Relaxed point defects in Cu2InAlSe2S2 (P1)

Each is one defect in a periodic cell, named by the atoms that it adds and removes. Nearby atoms may have rearranged, and its site needn't be the most stable one. Unless it was free, the lattice is the bulk crystal's, which may come from another functional.

One Cu vacancy (Al16Cu31In16S32Se32, charge -1), relaxed in r2SCAN:
127
Lattice="11.021 -0.0095 -11.0774 -0.0767 11.0898 -11.0788 0.0769 11.1129 11.0736" pbc="T T T"
Se 9.672 9.781 -17.915
Al 10.979 5.768 -16.617
S 9.563 6.985 -15.316
Se 6.926 9.96 -15.309
S 9.57 12.527 -15.313
In 5.395 8.472 -13.853
In 10.948 14.02 -13.871
In 10.949 2.92 -13.836
Cu 8.387 5.688 -13.848
In 10.949 8.465 -13.847
Cu 2.848 11.247 -13.849
Cu 8.4 11.24 -13.842
Cu 8.391 16.796 -13.841
S 9.516 4.347 -12.383
Se 6.942 7.002 -12.383
S 3.978 9.904 -12.378
S 9.526 9.893 -12.372
Se 6.947 12.554 -12.384
S 9.532 15.451 -12.379
Al 8.261 2.965 -11.053
Al 8.243 8.534 -11.067
Al 2.68 8.568 -11.064
Cu 5.453 11.088 -11.079
Cu 11.006 11.078 -11.078
Al 8.238 14.1 -11.08
Cu 11.008 16.639 -11.083
Cu 10.971 0.044 -11.043
S 6.837 4.222 -9.779
Se 4.184 7.196 -9.776
Se 9.728 7.171 -9.775
S 1.273 9.793 -9.774
S 6.825 9.768 -9.781
Se 4.175 12.735 -9.777
Se 9.733 12.74 -9.771
S 6.825 15.318 -9.776
Se 9.738 18.297 -9.772
Se 9.79 1.729 -9.724
In 8.272 0.201 -8.351
Cu 5.677 2.919 -8.303
In 8.254 5.65 -8.274
In 2.668 5.704 -8.311
Cu 0.108 8.49 -8.3
Cu 5.654 8.476 -8.306
In 8.204 11.248 -8.313
In 2.609 11.311 -8.279
Cu 5.64 14.024 -8.308
In 8.207 16.809 -8.32
Cu 5.656 19.573 -8.307
Se 9.843 4.199 -6.894
S 6.798 7.127 -6.856
Se 4.199 9.801 -6.865
Se 9.761 9.781 -6.852
S 6.821 1.585 -6.835
Se 4.216 4.233 -6.846
S 1.245 7.134 -6.842
S 1.203 12.699 -6.828
S 6.787 12.683 -6.842
Se 4.188 15.335 -6.847
Se 9.756 15.339 -6.849
S 6.79 18.232 -6.838
Al 5.523 0.234 -5.552
Cu 8.335 2.799 -5.579
Al 11.018 5.763 -5.559
Cu 2.73 8.32 -5.552
Al 5.486 16.873 -5.554
Al 5.519 5.781 -5.544
Cu 8.267 8.311 -5.549
Al -0.013 11.33 -5.547
Al 5.491 11.325 -5.544
Al 11.05 11.327 -5.541
Cu 2.694 13.843 -5.543
Cu 8.266 13.865 -5.545
Cu 8.272 19.417 -5.549
S 4.104 1.445 -4.245
Se 1.45 4.417 -4.235
Se 7.015 4.418 -4.245
S 4.1 7.001 -4.246
S 9.635 7.008 -4.231
Se 1.457 9.953 -4.22
Se 6.997 9.972 -4.24
S 4.089 12.549 -4.235
S 9.641 12.552 -4.241
Se 1.446 15.536 -4.228
Se 6.988 15.523 -4.241
S 4.088 18.1 -4.239
In 5.485 2.937 -2.785
Cu 2.926 5.706 -2.774
In 5.476 8.483 -2.776
In 11.014 8.489 -2.773
Cu 2.924 11.248 -2.761
Cu 8.469 11.254 -2.768
In 5.476 14.025 -2.774
Cu 2.915 16.808 -2.764
Se 1.488 1.467 -1.311
S 4.076 4.368 -1.316
Se 1.474 7.005 -1.303
Se 7.024 7.025 -1.298
S 4.06 9.906 -1.291
S 9.613 9.929 -1.291
Se 1.47 12.564 -1.304
Se 7.017 12.56 -1.307
S 4.056 15.463 -1.301
Se 1.473 18.129 -1.301
Al 2.763 3.042 0.004
Cu -0.001 5.509 -0.001
Cu 5.531 5.552 0.003
Al 2.774 8.541 0.005
Al 8.318 8.576 0.005
Cu 5.542 11.087 0.006
Al 2.769 14.105 -0.003
Cu 5.536 16.642 -0.003
S 1.335 4.18 1.289
Se 4.249 7.189 1.33
S 1.357 9.769 1.301
S 6.918 9.788 1.321
Se 4.267 12.753 1.308
S 1.359 15.331 1.299
In 2.676 5.654 2.725
Cu 0.184 8.458 2.763
In 2.742 11.254 2.758
Cu 0.185 14.034 2.77
S 1.325 7.13 4.239
Se 4.289 9.796 4.237
S 1.322 12.689 4.234
Cu 2.795 8.321 5.531
Cu 2.804 13.873 5.53
Se 1.527 9.982 6.841
